Relaxed structures from a DFT study of EtSH adsorbed on bare Rh(111)

They can include metastable forms and reference structures, such as a clean host or a free molecule. Learned potentials proposed many of the starting structures, and made any amorphous part.

A slab (C2H6Rh64S), relaxed in r2SCAN+rVV10 with the first 32 atoms held:
73
Lattice="10.7142 0 0 -5.3571 9.2788 0 0 0 27" pbc="T T F"
Rh 0 1.546 5
Rh 2.679 1.546 5
Rh 5.357 1.546 5
Rh 8.036 1.546 5
Rh -1.339 3.866 5
Rh 1.339 3.866 5
Rh 4.018 3.866 5
Rh 6.696 3.866 5
Rh -2.679 6.186 5
Rh 0 6.186 5
Rh 2.679 6.186 5
Rh 5.357 6.186 5
Rh -4.018 8.506 5
Rh -1.339 8.506 5
Rh 1.339 8.506 5
Rh 4.018 8.506 5
Rh 1.339 0.773 7.187
Rh 4.018 0.773 7.187
Rh 6.696 0.773 7.187
Rh 9.375 0.773 7.187
Rh 0 3.093 7.187
Rh 2.679 3.093 7.187
Rh 5.357 3.093 7.187
Rh 8.036 3.093 7.187
Rh -1.339 5.413 7.187
Rh 1.339 5.413 7.187
Rh 4.018 5.413 7.187
Rh 6.696 5.413 7.187
Rh -2.679 7.732 7.187
Rh 0 7.732 7.187
Rh 2.679 7.732 7.187
Rh 5.357 7.732 7.187
Rh 0.004 0.003 9.332
Rh 8.027 0 9.328
Rh -1.339 2.326 9.332
Rh 1.338 2.323 9.341
Rh 4.015 2.32 9.336
Rh 6.689 2.32 9.335
Rh -2.677 4.644 9.333
Rh 2.672 4.644 9.336
Rh 5.352 4.641 9.335
Rh -4.016 6.961 9.33
Rh -1.341 6.963 9.34
Rh 1.33 6.962 9.34
Rh 4.011 6.961 9.337
Rh -0.007 9.276 9.343
Rh -0.002 4.661 9.368
Rh -2.667 9.273 9.364
Rh -0.011 1.549 11.491
Rh 8.03 1.549 11.487
Rh 2.669 1.562 11.497
Rh 5.354 1.571 11.491
Rh -1.352 3.847 11.486
Rh 1.339 3.861 11.497
Rh 4.012 3.87 11.491
Rh 6.687 3.865 11.489
Rh -2.738 6.163 11.48
Rh 2.693 6.184 11.494
Rh 5.346 6.191 11.488
Rh -4.053 8.515 11.489
Rh 1.375 8.532 11.473
Rh 4.008 8.511 11.487
Rh 0.005 6.148 11.603
Rh -1.377 8.54 11.593
S -0.679 7.365 13.358
H -2.515 6.091 14.098
H 0.204 7.942 14.218
H -3.194 8.472 14.459
C -1.865 6.789 14.637
C -2.632 7.947 15.236
H -1.273 6.229 15.364
H -1.968 8.662 15.723
H -3.338 7.571 15.98

A slab (C2H6Rh64S), relaxed in r2SCAN+rVV10 with the first 32 atoms held:
73
Lattice="10.7142 0 0 -5.3571 9.2788 0 0 0 27" pbc="T T F"
Rh 0 1.546 5
Rh 2.679 1.546 5
Rh 5.357 1.546 5
Rh 8.036 1.546 5
Rh -1.339 3.866 5
Rh 1.339 3.866 5
Rh 4.018 3.866 5
Rh 6.696 3.866 5
Rh -2.679 6.186 5
Rh 0 6.186 5
Rh 2.679 6.186 5
Rh 5.357 6.186 5
Rh -4.018 8.506 5
Rh -1.339 8.506 5
Rh 1.339 8.506 5
Rh 4.018 8.506 5
Rh 1.339 0.773 7.187
Rh 4.018 0.773 7.187
Rh 6.696 0.773 7.187
Rh 9.375 0.773 7.187
Rh 0 3.093 7.187
Rh 2.679 3.093 7.187
Rh 5.357 3.093 7.187
Rh 8.036 3.093 7.187
Rh -1.339 5.413 7.187
Rh 1.339 5.413 7.187
Rh 4.018 5.413 7.187
Rh 6.696 5.413 7.187
Rh -2.679 7.732 7.187
Rh 0 7.732 7.187
Rh 2.679 7.732 7.187
Rh 5.357 7.732 7.187
Rh 0 0.006 9.331
Rh 2.677 0.004 9.341
Rh 5.353 0 9.335
Rh 8.027 0 9.333
Rh -1.338 2.324 9.332
Rh 4.011 2.324 9.335
Rh 6.691 2.321 9.333
Rh -2.678 4.642 9.328
Rh -0.003 4.644 9.339
Rh 2.669 4.641 9.342
Rh 5.349 4.641 9.336
Rh -4.014 6.962 9.33
Rh 1.332 6.956 9.347
Rh 4.007 6.957 9.33
Rh 1.338 2.341 9.366
Rh -1.326 6.953 9.367
Rh -0.014 1.529 11.485
Rh 2.676 1.542 11.497
Rh 8.024 1.545 11.489
Rh 5.35 1.551 11.49
Rh -1.405 3.841 11.476
Rh 4.032 3.863 11.492
Rh 6.682 3.87 11.486
Rh -2.715 6.196 11.488
Rh 2.707 6.208 11.479
Rh 5.35 6.191 11.482
Rh -4.029 8.509 11.49
Rh -1.351 8.522 11.497
Rh 1.334 8.532 11.488
Rh 4.013 8.511 11.482
Rh 1.341 3.83 11.609
Rh -0.042 6.22 11.612
S 0.552 4.967 13.371
H -0.471 4.36 14.03
H 3.396 5.714 14.047
H 2.44 7.208 14.123
C 2.674 6.278 14.649
C 1.434 5.47 14.921
H 1.65 4.528 15.427
H 0.688 6.029 15.489
H 3.16 6.536 15.594

A slab (C2H6Rh64S), relaxed in r2SCAN+rVV10 with the first 32 atoms held:
73
Lattice="10.7142 0 0 -5.3571 9.2788 0 0 0 27" pbc="T T F"
Rh 0 1.546 5
Rh 2.679 1.546 5
Rh 5.357 1.546 5
Rh 8.036 1.546 5
Rh -1.339 3.866 5
Rh 1.339 3.866 5
Rh 4.018 3.866 5
Rh 6.696 3.866 5
Rh -2.679 6.186 5
Rh 0 6.186 5
Rh 2.679 6.186 5
Rh 5.357 6.186 5
Rh -4.018 8.506 5
Rh -1.339 8.506 5
Rh 1.339 8.506 5
Rh 4.018 8.506 5
Rh 1.339 0.773 7.187
Rh 4.018 0.773 7.187
Rh 6.696 0.773 7.187
Rh 9.375 0.773 7.187
Rh 0 3.093 7.187
Rh 2.679 3.093 7.187
Rh 5.357 3.093 7.187
Rh 8.036 3.093 7.187
Rh -1.339 5.413 7.187
Rh 1.339 5.413 7.187
Rh 4.018 5.413 7.187
Rh 6.696 5.413 7.187
Rh -2.679 7.732 7.187
Rh 0 7.732 7.187
Rh 2.679 7.732 7.187
Rh 5.357 7.732 7.187
Rh 1.335 2.334 9.331
Rh 4.016 2.323 9.336
Rh 6.694 2.322 9.335
Rh 9.368 2.326 9.332
Rh -2.678 4.644 9.342
Rh 5.354 4.641 9.332
Rh 2.671 4.654 9.346
Rh 1.33 6.958 9.33
Rh 4.007 6.958 9.343
Rh 6.695 6.958 9.336
Rh -2.668 9.273 9.327
Rh 5.344 9.276 9.331
Rh -0.003 4.654 9.358
Rh -1.333 6.954 9.354
Rh 0.009 9.268 9.355
Rh 2.667 9.271 9.355
Rh -0.003 1.551 11.48
Rh 2.667 1.552 11.483
Rh 5.34 1.573 11.492
Rh 8.035 1.568 11.487
Rh -1.354 3.831 11.517
Rh 1.348 3.823 11.487
Rh 4.022 3.855 11.494
Rh 6.678 3.863 11.491
Rh -2.73 6.205 11.521
Rh 5.364 6.185 11.492
Rh -4.025 8.516 11.482
Rh 4.051 8.529 11.484
Rh -1.391 8.551 11.487
Rh -0.028 6.183 11.609
Rh 2.739 6.154 11.562
Rh 1.331 8.585 11.573
H -1.391 5.394 12.509
S 1.401 6.977 13.117
H 0.49 4.626 14.645
H 2.259 4.651 14.7
C 1.341 6.593 14.91
C 1.354 5.095 15.121
H 0.428 7.071 15.271
H 2.21 7.095 15.337
H 1.324 4.877 16.191

A slab (C2H6Rh64S), relaxed in r2SCAN+rVV10 with the first 32 atoms held:
73
Lattice="10.7142 0 0 -5.3571 9.2788 0 0 0 27" pbc="T T F"
Rh 0 1.546 5
Rh 2.679 1.546 5
Rh 5.357 1.546 5
Rh 8.036 1.546 5
Rh -1.339 3.866 5
Rh 1.339 3.866 5
Rh 4.018 3.866 5
Rh 6.696 3.866 5
Rh -2.679 6.186 5
Rh 0 6.186 5
Rh 2.679 6.186 5
Rh 5.357 6.186 5
Rh -4.018 8.506 5
Rh -1.339 8.506 5
Rh 1.339 8.506 5
Rh 4.018 8.506 5
Rh 1.339 0.773 7.187
Rh 4.018 0.773 7.187
Rh 6.696 0.773 7.187
Rh 9.375 0.773 7.187
Rh 0 3.093 7.187
Rh 2.679 3.093 7.187
Rh 5.357 3.093 7.187
Rh 8.036 3.093 7.187
Rh -1.339 5.413 7.187
Rh 1.339 5.413 7.187
Rh 4.018 5.413 7.187
Rh 6.696 5.413 7.187
Rh -2.679 7.732 7.187
Rh 0 7.732 7.187
Rh 2.679 7.732 7.187
Rh 5.357 7.732 7.187
Rh 8.03 0 9.332
Rh 10.709 0 9.333
Rh 1.334 2.328 9.335
Rh 4.014 2.321 9.332
Rh 6.697 2.328 9.335
Rh -2.677 4.646 9.336
Rh -0.008 4.647 9.341
Rh 2.668 4.643 9.334
Rh 5.359 4.639 9.333
Rh -4.011 6.956 9.35
Rh -1.341 6.952 9.34
Rh 4.014 6.962 9.333
Rh -2.676 9.276 9.333
Rh -0.006 9.273 9.335
Rh -1.342 2.34 9.363
Rh 1.326 6.956 9.365
Rh 0.003 1.535 11.489
Rh 2.673 1.55 11.485
Rh 5.358 1.548 11.485
Rh 8.025 1.541 11.484
Rh 1.379 3.831 11.491
Rh 4.013 3.873 11.485
Rh 6.648 3.85 11.49
Rh 2.711 6.176 11.524
Rh 5.341 6.195 11.487
Rh -4.033 8.522 11.489
Rh 1.338 8.545 11.52
Rh 4.023 8.518 11.483
Rh -1.36 8.564 11.494
Rh -1.34 3.785 11.583
Rh -2.754 6.232 11.57
Rh 0.029 6.205 11.615
H 1.396 6.99 12.52
S -1.405 5.409 13.116
H -2.286 7.703 14.735
H -0.518 7.747 14.678
C -1.348 5.767 14.913
C -1.376 7.262 15.147
H -2.212 5.25 15.334
H -0.431 5.293 15.267
H -1.345 7.462 16.221

A slab (C2H6Rh64S), relaxed in rev-vdW-DF2 with the first 32 atoms held:
73
Lattice="10.7806 0 0 -5.3903 9.3363 0 0 0 27.1674" pbc="T T F"
Rh 0 1.556 5.031
Rh 2.696 1.556 5.031
Rh 5.39 1.556 5.031
Rh 8.086 1.556 5.031
Rh -1.347 3.89 5.031
Rh 1.347 3.89 5.031
Rh 4.043 3.89 5.031
Rh 6.737 3.89 5.031
Rh -2.696 6.224 5.031
Rh 0 6.224 5.031
Rh 2.696 6.224 5.031
Rh 5.39 6.224 5.031
Rh -4.043 8.559 5.031
Rh -1.347 8.559 5.031
Rh 1.347 8.559 5.031
Rh 4.043 8.559 5.031
Rh 1.347 0.778 7.232
Rh 4.043 0.778 7.232
Rh 6.737 0.778 7.232
Rh 9.433 0.778 7.232
Rh 0 3.112 7.232
Rh 2.696 3.112 7.232
Rh 5.39 3.112 7.232
Rh 8.086 3.112 7.232
Rh -1.347 5.447 7.232
Rh 1.347 5.447 7.232
Rh 4.043 5.447 7.232
Rh 6.738 5.447 7.232
Rh -2.696 7.78 7.232
Rh 0 7.78 7.232
Rh 2.696 7.78 7.232
Rh 5.39 7.78 7.232
Rh 2.691 -0.001 9.389
Rh 1.341 2.34 9.397
Rh 4.038 2.338 9.395
Rh 6.732 2.341 9.395
Rh 9.428 2.341 9.388
Rh -2.698 4.676 9.405
Rh -0.007 4.676 9.4
Rh 2.687 4.672 9.396
Rh 5.387 4.671 9.397
Rh -4.032 6.995 9.427
Rh -1.353 7.003 9.4
Rh 1.328 6.995 9.423
Rh 4.038 7.003 9.401
Rh -0.005 9.334 9.393
Rh 2.689 9.333 9.392
Rh 5.388 9.332 9.392
Rh -1.354 3.847 11.544
Rh -1.359 8.62 11.549
Rh -0.011 1.562 11.559
Rh 2.685 1.564 11.56
Rh 5.385 1.565 11.562
Rh 8.079 1.56 11.56
Rh 1.354 3.879 11.566
Rh 4.034 3.894 11.564
Rh 6.715 3.881 11.563
Rh 2.697 6.228 11.568
Rh 5.37 6.226 11.569
Rh -4.07 8.585 11.562
Rh 1.355 8.579 11.558
Rh 4.034 8.566 11.563
Rh -2.746 6.243 11.668
Rh 0.031 6.236 11.658
S -1.345 6.224 13.449
H -1.508 8.459 14.211
H -1.29 5.153 14.308
H 0.904 7.838 14.561
C -1.229 7.537 14.749
C 0.163 7.609 15.343
H -2.015 7.299 15.481
H 0.45 6.664 15.828
H 0.199 8.408 16.099

A slab (C2H6Rh64S), relaxed in vdW-DF2 with the first 32 atoms held:
73
Lattice="11.1738 0 0 -5.5869 9.6768 0 0 0 28.1583" pbc="T T F"
Rh 0 1.612 5.215
Rh 2.794 1.612 5.215
Rh 5.587 1.612 5.215
Rh 8.381 1.612 5.215
Rh -1.396 4.032 5.215
Rh 1.396 4.032 5.215
Rh 4.19 4.032 5.215
Rh 6.983 4.032 5.215
Rh -2.794 6.451 5.215
Rh 0 6.451 5.215
Rh 2.794 6.451 5.215
Rh 5.587 6.451 5.215
Rh -4.19 8.871 5.215
Rh -1.396 8.871 5.215
Rh 1.396 8.871 5.215
Rh 4.19 8.871 5.215
Rh 1.396 0.806 7.495
Rh 4.19 0.806 7.495
Rh 6.983 0.806 7.495
Rh 9.777 0.806 7.495
Rh 0 3.226 7.495
Rh 2.794 3.226 7.495
Rh 5.587 3.226 7.495
Rh 8.381 3.226 7.495
Rh -1.396 5.645 7.495
Rh 1.396 5.645 7.495
Rh 4.19 5.645 7.495
Rh 6.983 5.645 7.495
Rh -2.794 8.064 7.495
Rh 0 8.064 7.495
Rh 2.794 8.064 7.495
Rh 5.587 8.064 7.495
Rh 2.788 -0.001 9.724
Rh 1.389 2.425 9.734
Rh 4.185 2.425 9.733
Rh 6.978 2.426 9.733
Rh 9.772 2.424 9.721
Rh -2.795 4.848 9.746
Rh -0.008 4.848 9.74
Rh 2.784 4.843 9.735
Rh 5.584 4.842 9.734
Rh -1.403 7.258 9.742
Rh 4.185 7.257 9.74
Rh -0.004 9.675 9.727
Rh 2.787 9.671 9.729
Rh 5.584 9.67 9.729
Rh -4.171 7.245 9.781
Rh 1.369 7.244 9.777
Rh -0.011 1.616 11.978
Rh 2.781 1.625 11.98
Rh 5.583 1.627 11.983
Rh 8.373 1.615 11.979
Rh -1.403 3.97 11.95
Rh 1.402 4.02 11.985
Rh 4.182 4.038 11.984
Rh 6.962 4.022 11.982
Rh 2.796 6.455 11.992
Rh 5.564 6.451 11.993
Rh -4.218 8.904 11.982
Rh 1.407 8.896 11.977
Rh 4.181 8.878 11.982
Rh -1.408 8.955 11.955
Rh -2.851 6.481 12.106
Rh 0.033 6.473 12.101
S -1.382 6.434 13.999
H -1.309 5.348 14.822
H -1.527 8.664 14.853
H 0.898 8.059 15.183
C -1.243 7.739 15.357
C 0.164 7.806 15.951
H -2.009 7.478 16.088
H 0.452 6.858 16.41
H 0.193 8.58 16.722

A slab (C2H6Rh64S), relaxed in rev-vdW-DF2 with the first 32 atoms held:
73
Lattice="10.7806 0 0 -5.3903 9.3363 0 0 0 27.1674" pbc="T T F"
Rh 0 1.556 5.031
Rh 2.696 1.556 5.031
Rh 5.39 1.556 5.031
Rh 8.086 1.556 5.031
Rh -1.347 3.89 5.031
Rh 1.347 3.89 5.031
Rh 4.043 3.89 5.031
Rh 6.737 3.89 5.031
Rh -2.696 6.224 5.031
Rh 0 6.224 5.031
Rh 2.696 6.224 5.031
Rh 5.39 6.224 5.031
Rh -4.043 8.559 5.031
Rh -1.347 8.559 5.031
Rh 1.347 8.559 5.031
Rh 4.043 8.559 5.031
Rh 1.347 0.778 7.232
Rh 4.043 0.778 7.232
Rh 6.737 0.778 7.232
Rh 9.433 0.778 7.232
Rh 0 3.112 7.232
Rh 2.696 3.112 7.232
Rh 5.39 3.112 7.232
Rh 8.086 3.112 7.232
Rh -1.347 5.447 7.232
Rh 1.347 5.447 7.232
Rh 4.043 5.447 7.232
Rh 6.738 5.447 7.232
Rh -2.696 7.78 7.232
Rh 0 7.78 7.232
Rh 2.696 7.78 7.232
Rh 5.39 7.78 7.232
Rh 1.342 2.348 9.39
Rh 4.039 2.338 9.396
Rh 6.734 2.337 9.395
Rh 9.425 2.341 9.392
Rh -2.696 4.673 9.402
Rh -0.004 4.683 9.418
Rh 2.687 4.683 9.407
Rh 5.387 4.67 9.393
Rh -1.342 6.998 9.415
Rh 1.338 7.002 9.39
Rh 4.03 7.001 9.405
Rh 6.735 7.002 9.396
Rh -2.688 9.332 9.387
Rh 0.007 9.327 9.414
Rh 2.683 9.33 9.414
Rh 5.377 9.335 9.391
Rh -0.004 1.56 11.553
Rh 2.684 1.561 11.556
Rh 5.372 1.583 11.564
Rh 8.084 1.577 11.559
Rh 1.356 3.847 11.558
Rh -1.363 3.856 11.588
Rh 4.046 3.879 11.566
Rh 6.719 3.888 11.563
Rh -2.746 6.244 11.593
Rh 2.755 6.191 11.631
Rh 5.397 6.224 11.564
Rh -4.05 8.568 11.555
Rh -1.399 8.603 11.561
Rh 1.339 8.64 11.637
Rh 4.075 8.582 11.557
Rh -0.03 6.219 11.673
H -1.402 5.427 12.589
S 1.405 7.026 13.196
H 0.467 4.707 14.813
H 2.248 4.737 14.888
C 1.318 6.693 15.015
C 1.331 5.2 15.281
H 0.392 7.187 15.344
H 2.186 7.218 15.438
H 1.287 5.022 16.366

A slab (C2H6Rh64S), relaxed in vdW-DF2 with the first 32 atoms held:
73
Lattice="11.1738 0 0 -5.5869 9.6768 0 0 0 28.1583" pbc="T T F"
Rh 0 1.612 5.215
Rh 2.794 1.612 5.215
Rh 5.587 1.612 5.215
Rh 8.381 1.612 5.215
Rh -1.396 4.032 5.215
Rh 1.396 4.032 5.215
Rh 4.19 4.032 5.215
Rh 6.983 4.032 5.215
Rh -2.794 6.451 5.215
Rh 0 6.451 5.215
Rh 2.794 6.451 5.215
Rh 5.587 6.451 5.215
Rh -4.19 8.871 5.215
Rh -1.396 8.871 5.215
Rh 1.396 8.871 5.215
Rh 4.19 8.871 5.215
Rh 1.396 0.806 7.495
Rh 4.19 0.806 7.495
Rh 6.983 0.806 7.495
Rh 9.777 0.806 7.495
Rh 0 3.226 7.495
Rh 2.794 3.226 7.495
Rh 5.587 3.226 7.495
Rh 8.381 3.226 7.495
Rh -1.396 5.645 7.495
Rh 1.396 5.645 7.495
Rh 4.19 5.645 7.495
Rh 6.983 5.645 7.495
Rh -2.794 8.064 7.495
Rh 0 8.064 7.495
Rh 2.794 8.064 7.495
Rh 5.587 8.064 7.495
Rh 1.391 2.434 9.725
Rh 4.187 2.423 9.734
Rh 6.98 2.422 9.732
Rh 9.769 2.427 9.73
Rh -2.794 4.843 9.742
Rh 5.584 4.841 9.73
Rh 2.785 4.859 9.749
Rh 1.387 7.257 9.73
Rh 4.175 7.255 9.748
Rh 6.982 7.256 9.735
Rh -2.783 9.671 9.722
Rh 5.574 9.675 9.726
Rh -0.004 4.858 9.764
Rh -1.387 7.25 9.761
Rh 0.012 9.665 9.758
Rh 2.779 9.667 9.758
Rh -0.002 1.618 11.971
Rh 2.781 1.617 11.973
Rh 5.567 1.644 11.986
Rh 8.381 1.639 11.98
Rh -1.41 3.986 12.015
Rh 1.409 3.978 11.971
Rh 4.194 4.018 11.987
Rh 6.961 4.028 11.982
Rh 5.597 6.45 11.985
Rh -2.852 6.476 12.023
Rh -4.196 8.88 11.973
Rh -1.455 8.924 11.976
Rh 4.232 8.899 11.97
Rh -0.029 6.446 12.114
Rh 2.866 6.411 12.071
Rh 1.387 8.97 12.07
H -1.459 5.625 12.974
S 1.46 7.284 13.677
H 0.451 4.998 15.39
H 2.221 4.967 15.468
C 1.365 6.964 15.546
C 1.326 5.466 15.845
H 0.465 7.488 15.868
H 2.248 7.458 15.951
H 1.276 5.316 16.927
